Relaxed structures from a DFT study of the coincidence interface of Al(111) with N-terminated TiN(111)

They can include metastable forms and reference structures, such as a clean host or a free molecule. Learned potentials proposed many of the starting structures, and made any amorphous part.

A slab (Al77N48Ti36), relaxed in r2SCAN with the first 37 atoms held:
161
Lattice="9.8873 2.4465 0 -7.0623 7.3394 0 0 0 32.3334" pbc="T T F"
Ti -1.166 1.236 13.746
Ti -1.897 4.083 13.746
Ti 5.891 4.473 13.746
Ti 0.949 3.284 13.808
Ti 5.159 7.337 13.808
Ti -0.456 8.957 13.808
Ti 3.727 2.45 13.87
Ti 3.014 5.271 13.87
Ti 0.233 6.176 13.87
Ti -2.567 6.969 13.87
Ti -5.394 7.713 13.87
Ti 2.407 8.132 13.87
N -0.012 0.092 15.111
N 4.998 1.278 15.1
N 2.048 2.06 15.1
N 4.323 4.047 15.111
N 1.312 4.879 15.076
N -1.482 5.654 15.111
N -4.217 6.454 15.1
N 3.598 6.854 15.076
N 0.744 7.846 15.076
N -0.745 2.883 15.181
N 7.106 3.286 15.181
N 6.355 6.071 15.181
Al 0.417 1.694 16.163
Al 8.34 2.145 16.158
Al -2.353 2.449 16.241
Al 5.495 2.874 16.163
Al -0.374 4.522 16.158
Al -3.084 5.225 16.163
Al 4.75 5.572 16.158
Al 2.92 2.392 16.763
Al 2.065 4.972 16.805
Al -4.94 7.044 16.763
Al 0.448 7.147 16.805
Al 3.14 7.46 16.805
Al -2.214 7.696 16.763
Al 1.651 0.408 6.491
Al -1.174 1.223 6.491
Al 6.593 1.633 6.491
Al 3.765 2.448 6.491
Al 0.943 3.265 6.491
Al -1.88 4.082 6.491
Al 5.883 4.488 6.491
Al -4.708 4.895 6.491
Al 3.058 5.304 6.491
Al 0.239 6.121 6.491
Al -2.587 6.936 6.491
Al 2.356 8.154 6.491
N 0.002 0.001 7.593
N 4.945 1.227 7.596
N 2.119 2.04 7.596
N -0.705 2.856 7.59
N 7.063 3.265 7.59
N -3.53 3.672 7.59
N 4.237 4.08 7.593
N 1.412 4.895 7.598
N -1.411 5.712 7.593
N -4.235 6.526 7.596
N 3.533 6.933 7.598
N 0.708 7.751 7.598
Ti -2.353 2.449 8.947
Ti 3.297 0.818 8.956
Ti 0.476 1.634 8.953
Ti 5.414 2.853 8.953
Ti 2.59 3.673 8.951
Ti -0.232 4.492 8.954
Ti -3.062 5.306 8.953
Ti 4.704 5.71 8.954
Ti -5.885 6.117 8.951
Ti 1.884 6.526 8.957
Ti -0.939 7.342 8.951
Ti 1.181 9.376 8.954
N -1.168 1.22 10.133
N 3.763 2.445 10.142
N 0.946 3.266 10.141
N -1.881 4.089 10.133
N 5.878 4.484 10.133
N -4.71 4.897 10.141
N 3.055 5.302 10.146
N 0.239 6.124 10.146
N -2.589 6.94 10.142
N -5.408 7.747 10.142
N 2.359 8.152 10.146
N -0.469 8.969 10.141
Ti 4.946 1.231 11.398
Ti 2.115 2.04 11.398
Ti -0.716 2.855 11.362
Ti 7.068 3.274 11.362
Ti -3.523 3.663 11.362
Ti 4.225 4.074 11.386
Ti 1.407 4.895 11.396
Ti -1.41 5.725 11.386
Ti -4.233 6.522 11.398
Ti 3.536 6.928 11.396
Ti -7.05 7.333 11.386
Ti 0.71 7.756 11.396
N 3.297 0.818 12.644
N 0.483 1.628 12.618
N -2.353 2.449 12.587
N 5.405 2.85 12.618
N 2.582 3.666 12.627
N -0.242 4.507 12.622
N -3.06 5.315 12.618
N 4.696 5.694 12.622
N -5.875 6.114 12.627
N 1.884 6.526 12.649
N -0.941 7.352 12.627
N 1.199 9.377 12.622
Al -0.986 1.557 18.577
Al -2.263 4.078 18.577
Al 6.078 4.158 18.577
Al 0.473 4.013 18.755
Al 4.767 6.561 18.755
Al 0.413 9.005 18.755
Al 1.782 1.534 18.934
Al 4.675 1.772 18.934
Al 3.3 4.091 18.935
Al -3.628 6.487 18.934
Al -0.932 6.518 18.935
Al 3.285 8.97 18.935
Al 1.884 6.526 19.038
Al -0.963 3.249 21.078
Al 7.533 3.291 21.078
Al 6.146 5.699 21.078
Al 0.439 0.829 21.202
Al 3.297 0.818 21.205
Al 1.86 3.258 21.179
Al 4.736 3.287 21.202
Al -5.161 5.693 21.179
Al -2.346 5.677 21.202
Al 0.45 5.682 21.214
Al 3.333 5.706 21.214
Al -0.934 8.181 21.179
Al 1.871 8.19 21.214
Al -2.353 2.449 23.44
Al 0.455 2.453 23.465
Al 3.302 2.46 23.465
Al 6.134 2.462 23.465
Al 8.926 2.467 23.476
Al -3.76 4.878 23.465
Al -0.946 4.868 23.476
Al 1.892 4.891 23.469
Al 4.736 4.904 23.476
Al -5.191 7.341 23.465
Al -2.346 7.331 23.465
Al 0.465 7.337 23.469
Al 3.297 7.35 23.469
Al -0.948 1.638 25.785
Al 1.881 1.638 25.76
Al 4.715 1.634 25.76
Al -2.353 4.071 25.785
Al 0.473 4.075 25.78
Al 3.309 4.085 25.768
Al 6.13 4.084 25.785
Al -3.768 6.521 25.76
Al -0.942 6.513 25.768
Al 1.884 6.526 25.758
Al 4.713 6.529 25.78
Al 0.468 8.974 25.78
Al 3.287 8.981 25.768

A slab (Al78N48Ti36), relaxed in r2SCAN with the first 37 atoms held:
162
Lattice="9.8873 2.4465 0 -7.0623 7.3394 0 0 0 33.5443" pbc="T T F"
Ti -1.167 1.237 12.732
Ti -1.898 4.083 12.732
Ti 5.89 4.474 12.732
Ti 0.948 3.285 12.794
Ti 5.158 7.338 12.794
Ti -0.457 8.957 12.794
Ti 3.725 2.451 12.855
Ti 3.012 5.272 12.855
Ti 0.232 6.176 12.855
Ti -2.568 6.969 12.855
Ti -5.395 7.714 12.855
Ti 2.406 8.132 12.855
N -0.014 0.093 14.096
N 4.996 1.279 14.085
N 2.047 2.061 14.085
N 4.322 4.047 14.096
N 1.311 4.879 14.062
N -1.484 5.654 14.096
N -4.218 6.455 14.085
N 3.596 6.854 14.062
N 0.743 7.846 14.062
N -0.746 2.883 14.167
N 7.105 3.286 14.167
N 6.354 6.071 14.167
Al 0.416 1.694 15.148
Al 8.339 2.146 15.144
Al 5.494 2.874 15.148
Al -0.375 4.522 15.144
Al -3.085 5.226 15.148
Al 4.748 5.573 15.144
Al -2.354 2.449 15.227
Al 2.919 2.392 15.748
Al -4.941 7.045 15.748
Al -2.215 7.697 15.748
Al 2.064 4.972 15.79
Al 0.447 7.147 15.79
Al 3.139 7.46 15.79
N 4.942 1.225 6.882
N 2.12 2.04 6.882
N -0.702 2.858 6.871
N 7.061 3.26 6.871
N -3.534 3.676 6.871
N 4.233 4.079 6.879
N 1.413 4.898 6.882
N -1.411 5.715 6.879
N -4.237 6.529 6.882
N 3.529 6.934 6.882
N -7.059 7.339 6.879
N 0.708 7.748 6.882
Ti -2.354 2.449 7.648
Ti 3.296 0.818 7.683
Ti 0.472 1.632 7.669
Ti 8.241 2.04 7.669
Ti 5.412 2.857 7.669
Ti 2.586 3.672 7.676
Ti -0.235 4.49 7.669
Ti -3.059 5.305 7.669
Ti 4.706 5.71 7.669
Ti -5.883 6.117 7.676
Ti 1.883 6.527 7.682
Ti -0.941 7.345 7.676
N -1.17 1.221 9.199
N 3.761 2.447 9.214
N 0.944 3.268 9.21
N -1.882 4.089 9.199
N 5.878 4.484 9.199
N -4.712 4.896 9.21
N 3.053 5.303 9.217
N 0.238 6.125 9.217
N -2.589 6.94 9.214
N -5.409 7.747 9.214
N 2.358 8.152 9.217
N -0.469 8.97 9.21
Ti -0.722 2.854 10.329
Ti 7.068 3.28 10.329
Ti -3.521 3.66 10.329
Ti 4.947 1.234 10.365
Ti 2.11 2.041 10.365
Ti 4.217 4.073 10.353
Ti 1.402 4.892 10.364
Ti -1.409 5.733 10.353
Ti -4.232 6.519 10.365
Ti 3.54 6.927 10.364
Ti -7.046 7.328 10.353
Ti 0.708 7.761 10.364
N 3.296 0.818 11.626
N 0.479 1.628 11.596
N -2.354 2.449 11.556
N 5.406 2.853 11.596
N 2.579 3.667 11.607
N -0.244 4.507 11.598
N -3.06 5.313 11.596
N 4.696 5.694 11.598
N -5.875 6.113 11.607
N 1.883 6.527 11.631
N -0.941 7.354 11.607
N 1.198 9.379 11.598
Al -0.985 1.56 17.567
Al -2.269 4.08 17.567
Al 6.078 4.154 17.567
Al 0.478 4.02 17.741
Al 4.757 6.563 17.741
Al 0.415 8.997 17.741
Al 1.791 1.541 17.921
Al 4.674 1.76 17.921
Al 3.302 4.089 17.915
Al -3.64 6.494 17.921
Al -0.937 6.517 17.915
Al 3.286 8.974 17.915
Al 1.883 6.527 18.022
Al -0.962 3.248 20.019
Al 7.529 3.291 20.019
Al 6.145 5.702 20.019
Al 1.855 3.26 20.135
Al -5.161 5.689 20.135
Al -0.932 8.185 20.135
Al 0.44 0.826 20.16
Al 3.296 0.818 20.169
Al 4.731 3.288 20.16
Al -2.345 5.68 20.16
Al 0.451 5.681 20.173
Al 3.332 5.709 20.173
Al 1.867 8.19 20.173
Al -2.354 2.449 22.426
Al 0.458 2.457 22.456
Al 3.299 2.459 22.46
Al 6.134 2.457 22.456
Al 8.928 2.463 22.468
Al -3.766 4.88 22.456
Al -0.945 4.873 22.468
Al 1.889 4.892 22.466
Al 4.729 4.904 22.468
Al -5.189 7.34 22.46
Al -2.347 7.335 22.46
Al 0.465 7.339 22.466
Al 3.296 7.349 22.466
Al -0.945 1.638 24.741
Al 1.879 1.637 24.729
Al 4.713 1.635 24.729
Al -2.356 4.075 24.741
Al 0.472 4.077 24.744
Al 3.302 4.084 24.74
Al 6.126 4.081 24.741
Al -3.768 6.522 24.729
Al -0.942 6.52 24.74
Al 1.883 6.527 24.737
Al 4.71 6.529 24.744
Al 0.468 8.973 24.744
Al 3.29 8.976 24.74
Al 3.296 0.818 27.048
Al 0.474 0.821 27.058
Al -0.942 3.264 27.07
Al 1.888 3.261 27.06
Al 4.709 3.261 27.058
Al 7.532 3.265 27.07
Al -5.178 5.717 27.06
Al -2.358 5.712 27.058
Al 0.468 5.707 27.066
Al 3.301 5.71 27.066
Al 6.122 5.712 27.07
Al -0.947 8.156 27.06
Al 1.881 8.163 27.066
